Relaxed structures: TaNb14Rh

One point defect at a time was put into TaNb14Rh: Nb vacancy (site 1 of 5); Nb vacancy (site 3 of 5). The perfect cell has 32 atoms. Its lattice was held, and the atoms relaxed.

TaNb14Rh (P4/mmm), relaxed in r2SCAN:
{"group": "P4/mmm", "cell": {"a": 6.563, "c": 6.553}, "sites": [["Nb", "1b", 0, 0, 0.5], ["Nb", "1d", 0.5, 0.5, 0.5], ["Nb", "2e", 0, 0.5, 0.5], ["Nb", "2f", 0, 0.5, 0], ["Nb", "8r", 0.2515, 0.2515, 0.2489], ["Rh", "1c", 0.5, 0.5, 0], ["Ta", "1a", 0, 0, 0]]}

TaNb14Rh (P4/mmm), relaxed in PBEsol:
{"group": "P4/mmm", "cell": {"a": 6.504, "c": 6.499}, "sites": [["Nb", "1b", 0, 0, 0.5], ["Nb", "1d", 0.5, 0.5, 0.5], ["Nb", "2e", 0, 0.5, 0.5], ["Nb", "2f", 0, 0.5, 0], ["Nb", "8r", 0.2513, 0.2513, 0.2492], ["Rh", "1c", 0.5, 0.5, 0], ["Ta", "1a", 0, 0, 0]]}

TaNb14Rh (P4/mmm), relaxed in r2SCAN+rVV10:
{"group": "P4/mmm", "cell": {"a": 6.543, "c": 6.536}, "sites": [["Nb", "1b", 0, 0, 0.5], ["Nb", "1d", 0.5, 0.5, 0.5], ["Nb", "2e", 0, 0.5, 0.5], ["Nb", "2f", 0, 0.5, 0], ["Nb", "8r", 0.2515, 0.2515, 0.2488], ["Rh", "1c", 0.5, 0.5, 0], ["Ta", "1a", 0, 0, 0]]}

A neutral Nb vacancy (site 1 of 5) in TaNb14Rh (P4/mmm), 32-atom cell, relaxed in r2SCAN:
{"group": "I4/mmm", "cell": {"a": 9.281, "c": 13.105}, "sites": [["Nb", "2b", 0, 0, 0.5], ["Nb", "4c", 0, 0.5, 0], ["Nb", "8f", 0.25, 0.25, 0.25], ["Nb", "8h", 0.2462, 0.2462, 0.5], ["Nb", "16n", 0, 0.2394, 0.1204], ["Nb", "16n", 0, 0.2571, 0.3724], ["Rh", "4d", 0, 0.5, 0.25], ["Ta", "4e", 0, 0, 0.2567]]}

A neutral Nb vacancy (site 1 of 5) in TaNb14Rh (P4/mmm), 32-atom cell, relaxed in PBEsol:
{"group": "I4/mmm", "cell": {"a": 9.198, "c": 12.998}, "sites": [["Nb", "2b", 0, 0, 0.5], ["Nb", "4c", 0, 0.5, 0], ["Nb", "8f", 0.25, 0.25, 0.25], ["Nb", "8h", 0.2467, 0.2467, 0.5], ["Nb", "16n", 0, 0.2412, 0.1209], ["Nb", "16n", 0, 0.2558, 0.3729], ["Rh", "4d", 0, 0.5, 0.25], ["Ta", "4e", 0, 0, 0.2553]]}

A neutral Nb vacancy (site 1 of 5) in TaNb14Rh (P4/mmm), 32-atom cell, relaxed in r2SCAN+rVV10:
{"group": "I4/mmm", "cell": {"a": 9.253, "c": 13.072}, "sites": [["Nb", "2b", 0, 0, 0.5], ["Nb", "4c", 0, 0.5, 0], ["Nb", "8f", 0.25, 0.25, 0.25], ["Nb", "8h", 0.2462, 0.2462, 0.5], ["Nb", "16n", 0, 0.239, 0.1203], ["Nb", "16n", 0, 0.2572, 0.3724], ["Rh", "4d", 0, 0.5, 0.25], ["Ta", "4e", 0, 0, 0.2568]]}

A neutral Nb vacancy (site 3 of 5) in TaNb14Rh (P4/mmm), 32-atom cell, relaxed in r2SCAN:
{"group": "Fmmm", "cell": {"a": 13.105, "b": 13.125, "c": 13.125}, "sites": [["Nb", "4b", 0, 0, 0.5], ["Nb", "8c", 0, 0.25, 0.25], ["Nb", "8f", 0.25, 0.25, 0.25], ["Nb", "8g", 0.2467, 0, 0.5], ["Nb", "8h", 0, 0.2421, 0.5], ["Nb", "8i", 0, 0, 0.2527], ["Nb", "32p", 0.1201, 0.1207, 0.1198], ["Nb", "32p", 0.1285, 0.1254, 0.371], ["Rh", "8d", 0.25, 0, 0.25], ["Ta", "8e", 0.25, 0.25, 0]]}

A neutral Nb vacancy (site 3 of 5) in TaNb14Rh (P4/mmm), 32-atom cell, relaxed in PBEsol:
{"group": "Fmmm", "cell": {"a": 12.998, "b": 13.008, "c": 13.008}, "sites": [["Nb", "4b", 0, 0, 0.5], ["Nb", "8c", 0, 0.25, 0.25], ["Nb", "8f", 0.25, 0.25, 0.25], ["Nb", "8g", 0.2467, 0, 0.5], ["Nb", "8h", 0, 0.244, 0.5], ["Nb", "8i", 0, 0, 0.2527], ["Nb", "32p", 0.1207, 0.121, 0.1205], ["Nb", "32p", 0.1279, 0.1256, 0.3716], ["Rh", "8d", 0.25, 0, 0.25], ["Ta", "8e", 0.25, 0.25, 0]]}

A neutral Nb vacancy (site 3 of 5) in TaNb14Rh (P4/mmm), 32-atom cell, relaxed in r2SCAN+rVV10:
{"group": "Fmmm", "cell": {"a": 13.072, "b": 13.086, "c": 13.086}, "sites": [["Nb", "4b", 0, 0, 0.5], ["Nb", "8c", 0, 0.25, 0.25], ["Nb", "8f", 0.25, 0.25, 0.25], ["Nb", "8g", 0.2466, 0, 0.5], ["Nb", "8h", 0, 0.2421, 0.5], ["Nb", "8i", 0, 0, 0.2527], ["Nb", "32p", 0.12, 0.1205, 0.1197], ["Nb", "32p", 0.1285, 0.1255, 0.371], ["Rh", "8d", 0.25, 0, 0.25], ["Ta", "8e", 0.25, 0.25, 0]]}
